Relaxed surfaces of Bi2Cr3O12 (C2/c)

Miller indices refer to the conventional cell with roughly a = 7.1 Å, b = 11.8 Å, c = 11.3 Å, beta = 108.2°. A slab's termination, or an adsorbate's site, needn't be the most stable one. Unless it was free, the lattice is the bulk crystal's, which may come from another functional.

A (010) slab (8 Bi, 12 Cr and 48 O atoms), relaxed in r2SCAN+rVV10:
68
Lattice="7.0948 0 0 -3.5237 10.7213 0 0 0 25.3957" pbc="T T F"
O 4.671 5.678 7.083
O -2.861 10.404 7.083
O 1.415 2.144 7.351
O 3.917 3.217 7.351
O 0.662 6.691 7.524
O 1.147 9.391 7.524
Cr 0.979 0.798 8.136
Cr 4.354 4.563 8.136
Cr 0.905 8.041 8.409
Bi 4.505 0.916 8.462
Bi 0.828 4.445 8.462
O 6.679 1.162 8.982
O -1.346 4.199 8.982
O 2.363 0.307 9.114
O 2.97 5.053 9.114
O 2.223 7.781 9.374
O -0.414 8.301 9.374
O 3.973 2.334 10.128
O 1.36 3.026 10.128
O 0.55 5.671 10.31
O 1.259 10.411 10.31
O 4.896 6.545 10.354
O -3.087 9.537 10.354
Bi 2.699 6.338 11.031
Bi -0.89 9.744 11.031
Cr 2.666 2.68 11.068
Cr -0.863 6.167 11.229
Cr 2.672 9.915 11.229
O 2.286 1.366 11.977
O 3.047 3.995 11.977
O -0.448 7.499 12.049
O 2.258 8.583 12.049
O 6.614 0.364 12.231
O -1.281 4.996 12.231
O 1.305 5.725 13.165
O 0.504 10.357 13.165
O 4.861 2.139 13.347
O 0.472 3.222 13.347
O 4.071 6.727 13.418
O -2.262 9.355 13.418
Cr 4.446 0.806 14.167
Cr 0.887 4.554 14.167
Cr -2.643 8.041 14.328
Bi 0.914 0.977 14.365
Bi 4.419 4.383 14.365
O 3.111 1.185 15.042
O 2.222 4.176 15.042
O 5.86 0.31 15.086
O -0.527 5.051 15.086
O -1.336 7.695 15.268
O 3.145 8.387 15.268
O 0.438 2.421 16.022
O 4.895 2.94 16.022
O 4.148 5.668 16.282
O -2.339 10.414 16.282
O 1.37 6.523 16.414
O 0.439 9.559 16.414
Bi -0.805 6.276 16.934
Bi 2.614 9.805 16.934
Cr -0.881 2.68 16.987
Cr 2.764 6.159 17.26
Cr -0.955 9.923 17.26
O 5.972 1.33 17.871
O -0.639 4.031 17.871
O 3.201 7.504 18.044
O -1.392 8.578 18.044
O 2.885 0.318 18.312
O 2.448 5.043 18.312

A (001) slab (4 Bi, 6 Cr and 24 O atoms), relaxed in r2SCAN+rVV10 with the first 12 atoms held:
34
Lattice="6.8797 0 0 -3.2214 6.0789 0 0 0 24.4838" pbc="T T F"
O 3.549 1.44 10.895
O 2.421 5.22 11.042
Bi -0.758 1.495 11.284
Cr 0.981 4.548 11.406
O 1.048 2.895 11.871
O -1.731 3.667 11.893
O 0.769 0.124 12.613
O 0.327 5.431 12.591
Cr -2.386 4.55 13.078
Bi 2.575 1.524 13.2
O 3.054 3.878 13.442
O 5.148 1.579 13.589
O 5.028 1.607 6.592
O -0.215 3.744 7.201
O 0.556 1.127 7.322
Cr -0.676 2.089 7.538
Bi 1.244 4.853 8.123
O 3.169 0.573 8.347
O 5.687 1.958 9.138
O 2.262 2.999 9.057
Cr 2.529 1.457 9.568
O 0.103 4.593 10.002
O 1.138 0.775 10.051
O 0.679 2.244 14.433
O -1.507 4.505 14.482
Cr -0.712 1.563 14.916
O 3.01 1.061 15.346
O 6.435 0.02 15.427
O 5.527 2.446 16.137
Bi 4.231 4.245 16.361
Cr 2.493 0.93 16.946
O 1.261 1.893 17.162
O -1.19 5.354 17.283
O 3.668 1.412 17.892

A (010) slab (12 Bi, 18 Cr and 72 O atoms), relaxed in r2SCAN+rVV10 with the first 46 atoms held:
102
Lattice="7.0948 0 0 -3.5237 10.7213 0 0 0 31.2903" pbc="T T F"
O 2.245 1.347 12.049
O 3.088 4.014 12.049
O -0.453 7.569 12.049
O 2.262 8.513 12.049
O 6.607 0.349 12.271
O -1.275 5.012 12.271
O 1.298 5.709 13.125
O 0.511 10.373 13.125
O 4.856 2.208 13.346
O 0.477 3.152 13.346
O 4.031 6.707 13.347
O -2.222 9.375 13.347
Cr 4.453 0.836 14.141
Cr 0.879 4.525 14.141
Bi 0.871 0.958 14.225
Bi 4.462 4.403 14.225
Cr -2.643 8.041 14.252
O 3.136 1.2 15.028
O 2.197 4.16 15.028
O 5.835 0.371 15.05
O -0.503 4.989 15.05
O -1.37 7.651 15.186
O 3.179 8.431 15.186
O 0.392 2.29 16.105
O 4.941 3.071 16.105
O 4.074 5.732 16.24
O -2.264 10.35 16.24
O 1.374 6.561 16.262
O 0.435 9.521 16.262
Cr -0.881 2.68 17.038
Cr 2.692 6.197 17.15
Bi -0.891 6.318 17.066
Bi 2.7 9.764 17.066
Cr -0.882 9.885 17.15
O 5.793 1.347 17.943
O -0.46 4.014 17.943
O 3.094 7.569 17.944
O -1.285 8.513 17.944
O 3.06 0.349 18.166
O 2.273 5.012 18.166
O 4.846 5.709 19.019
O -3.036 10.373 19.019
O 1.309 2.208 19.241
O 4.024 3.152 19.241
O 0.483 6.707 19.241
O 1.326 9.375 19.241
O 4.694 5.582 7.081
O -2.885 10.5 7.081
O 1.38 2.24 7.419
O 3.953 3.121 7.419
O 0.649 6.687 7.547
O 1.16 9.395 7.547
Cr 0.972 0.856 8.168
Cr 4.361 4.505 8.168
Cr 0.905 8.041 8.431
Bi 4.512 0.895 8.484
Bi 0.821 4.465 8.484
O 6.685 1.179 9.049
O -1.353 4.182 9.049
O 2.353 0.333 9.113
O 2.98 5.027 9.113
O 2.218 7.764 9.391
O -0.408 8.318 9.391
O 3.951 2.294 10.216
O 1.382 3.067 10.216
O 0.535 5.696 10.348
O 1.274 10.386 10.348
O 4.913 6.544 10.379
O -3.104 9.537 10.379
Bi 2.684 6.334 11.104
Bi -0.875 9.748 11.104
Cr 2.666 2.68 11.153
Cr -0.859 6.199 11.264
Cr 2.669 9.883 11.264
Cr 0.902 0.838 20.026
Cr 4.43 4.522 20.026
Cr 0.905 8.041 20.137
Bi 4.446 0.973 20.186
Bi 0.887 4.387 20.186
O 2.297 0.335 20.943
O 6.675 1.184 20.911
O -1.342 4.177 20.911
O 3.036 5.025 20.943
O 2.189 7.655 21.074
O -0.38 8.427 21.074
O 3.979 2.404 21.899
O 1.353 2.957 21.899
O 0.591 5.694 22.177
O 4.924 6.539 22.241
O -3.114 9.543 22.241
O 1.218 10.388 22.177
Bi 2.75 6.256 22.807
Bi -0.941 9.826 22.807
Cr 2.666 2.68 22.859
Cr -0.79 6.217 23.122
Cr 2.599 9.865 23.122
O 2.411 1.327 23.744
O 2.922 4.034 23.744
O -0.382 7.6 23.871
O 2.191 8.481 23.871
O 6.456 0.221 24.209
O -1.123 5.139 24.209
